Relaxed structures: Cmce BaSiN2(010) on Fm-3m ThO2(110)

1 cell of BaSiN2(010) on 2 of ThO2(110), with [100] along [001]; the film is strained by +4.4% and −0.2% in the plane and −1.8% along its normal. The learned potential PET-MAD placed the film on the substrate, for up to three pairs of terminations. DFT then relaxed up to 6 Å on each side of the interface, with the rest of the substrate held and the rest of the film rigid, and the same atoms of each slab alone.

The interface (16 Ba, 32 N, 40 O, 16 Si and 20 Th atoms), relaxed in r2SCAN+rVV10:
124
Lattice="0 5.5896 0 -7.9049 0 0 0 0 53.76" pbc="T T F"
O -3.952 1.472 6.744
O 0 1.472 6.744
O -3.952 4.104 6.747
O 0 4.104 6.747
Th -5.923 2.789 6.85
Th -1.971 2.789 6.85
Th -7.903 5.585 8.521
Th -3.951 5.585 8.521
O -5.926 1.411 8.646
O -1.974 1.411 8.646
O -5.928 4.168 8.647
O -1.976 4.168 8.647
O -3.954 1.395 10.621
O -0.001 1.395 10.621
Th -5.927 2.793 10.64
Th -1.974 2.793 10.64
O -3.953 4.188 10.619
O -0.001 4.188 10.619
Th -3.952 0 12.59
Th 0 0 12.59
O -5.929 1.397 12.59
O -1.976 1.397 12.59
O -5.929 4.192 12.59
O -1.976 4.192 12.59
O -3.952 1.397 14.566
O 0 1.397 14.566
Th -5.929 2.795 14.566
Th -1.976 2.795 14.566
O -3.952 4.192 14.566
O 0 4.192 14.566
Th -3.952 0 16.542
Th 0 0 16.542
O -5.929 1.397 16.542
O -1.976 1.397 16.542
O -5.929 4.192 16.542
O -1.976 4.192 16.542
O -3.952 1.397 18.519
O 0 1.397 18.519
Th -5.929 2.795 18.519
Th -1.976 2.795 18.519
O -3.952 4.192 18.519
O 0 4.192 18.519
Th -7.893 0.009 20.458
Th -3.968 0.013 20.482
O -5.923 1.409 20.493
O -1.988 1.408 20.493
O -5.925 4.206 20.502
O -1.983 4.207 20.479
O 0.001 1.419 22.436
O -0.017 4.223 22.449
O -3.966 1.403 22.505
Th -1.996 2.819 22.482
O -3.936 4.229 22.491
Th -5.919 2.834 22.584
Th -0.035 0.059 24.252
O -5.926 4.379 24.34
Th -3.919 0.02 24.38
O -5.985 1.388 24.441
O -1.949 1.413 24.367
O -1.966 4.301 24.36
Ba -1.383 3.056 26.615
Ba -6.104 0.478 27.073
N -1.067 0.332 27.298
N -3.701 4.607 27.34
N -6.276 3.214 27.374
N -3.679 1.781 27.503
Si -2.766 0.365 27.896
Si -4.595 3.211 27.896
Si -0.589 0.364 29.035
Si -6.76 3.204 29.045
N -7.621 1.776 29.523
N -2.269 0.35 29.61
N -5.051 3.225 29.649
N -7.614 4.592 29.609
Ba -2.213 3.168 30.277
Ba -5.067 0.404 30.368
Ba -1.14 0.385 32.273
Ba -6.16 3.196 32.272
N -6.192 0.39 32.901
N -1.11 3.191 32.903
N -3.651 1.793 33.061
N -3.651 4.587 33.057
Si -4.525 0.395 33.548
Si -2.777 3.19 33.551
Si -6.73 0.394 34.599
Si -0.572 3.19 34.599
N -7.604 1.791 35.09
N -7.602 4.586 35.09
N -5.062 0.396 35.245
N -2.238 3.189 35.246
Ba -2.211 0.408 35.876
Ba -5.093 3.181 35.874
Ba -6.16 0.402 37.853
Ba -1.14 3.179 37.853
N -1.11 0.396 38.484
N -6.192 3.185 38.482
N -3.651 1.793 38.638
N -3.651 4.588 38.642
Si -2.777 0.396 39.132
Si -4.525 3.19 39.129
Si -0.572 0.396 40.18
Si -6.73 3.189 40.18
N -7.602 1.791 40.671
N -7.604 4.586 40.671
N -2.238 0.395 40.827
N -5.062 3.191 40.825
Ba -5.093 0.386 41.455
Ba -2.211 3.203 41.456
Ba -1.115 0.401 43.428
Ba -6.173 3.188 43.428
N -6.167 0.403 44.064
N -1.12 3.2 44.063
N -3.634 1.789 44.208
N -3.655 4.582 44.204
Si -4.502 0.398 44.709
Si -2.784 3.193 44.709
Si -6.686 0.402 45.775
Si -0.601 3.199 45.774
N -7.596 1.799 46.196
N -7.595 4.594 46.2
N -5.021 0.4 46.404
N -2.266 3.197 46.405
Ba -1.996 0.401 47.012
Ba -5.282 3.199 47.004

The strained slab of Cmce BaSiN2(010) alone (16 Ba, 32 N and 16 Si atoms), relaxed in r2SCAN+rVV10:
64
Lattice="0 5.5896 0 -7.9049 0 0 0 0 33.6" pbc="T T F"
Ba -6.021 0.462 6.732
Ba -1.346 3.256 6.732
N -1.113 0.453 7.255
N -6.254 3.25 7.255
N -3.679 1.859 7.479
N -3.688 4.654 7.477
Si -2.778 0.458 7.89
Si -4.589 3.254 7.89
Si -0.595 0.445 8.955
Si -6.773 3.24 8.955
N -7.615 1.829 9.449
N -7.658 4.623 9.453
N -2.254 0.455 9.602
N -5.114 3.251 9.602
Ba -5.109 0.449 10.256
Ba -2.261 3.238 10.256
Ba -1.179 0.431 12.211
Ba -6.199 3.243 12.211
N -6.23 0.437 12.84
N -1.148 3.237 12.842
N -3.69 1.84 13
N -3.689 4.634 12.996
Si -4.563 0.442 13.487
Si -2.816 3.237 13.489
Si -6.768 0.441 14.538
Si -0.61 3.237 14.537
N -7.642 1.838 15.029
N -7.64 4.633 15.028
N -5.1 0.443 15.183
N -2.276 3.236 15.185
Ba -2.249 0.455 15.814
Ba -5.132 3.228 15.812
Ba -6.199 0.448 17.792
Ba -1.179 3.226 17.792
N -1.148 0.443 18.423
N -6.23 3.232 18.421
N -3.689 1.839 18.577
N -3.69 4.635 18.581
Si -2.816 0.442 19.07
Si -4.563 3.237 19.068
Si -0.61 0.442 20.118
Si -6.768 3.236 20.119
N -7.64 1.838 20.609
N -7.642 4.633 20.61
N -2.276 0.441 20.766
N -5.1 3.238 20.764
Ba -5.132 0.433 21.393
Ba -2.249 3.25 21.395
Ba -1.153 0.448 23.366
Ba -6.211 3.234 23.366
N -6.206 0.45 24.003
N -1.158 3.246 24.002
N -3.672 1.836 24.147
N -3.694 4.629 24.142
Si -4.54 0.444 24.647
Si -2.823 3.24 24.648
Si -6.724 0.449 25.714
Si -0.639 3.245 25.713
N -7.635 1.846 26.135
N -7.633 4.641 26.138
N -5.059 0.446 26.343
N -2.305 3.244 26.343
Ba -5.321 3.246 26.943
Ba -2.034 0.448 26.951
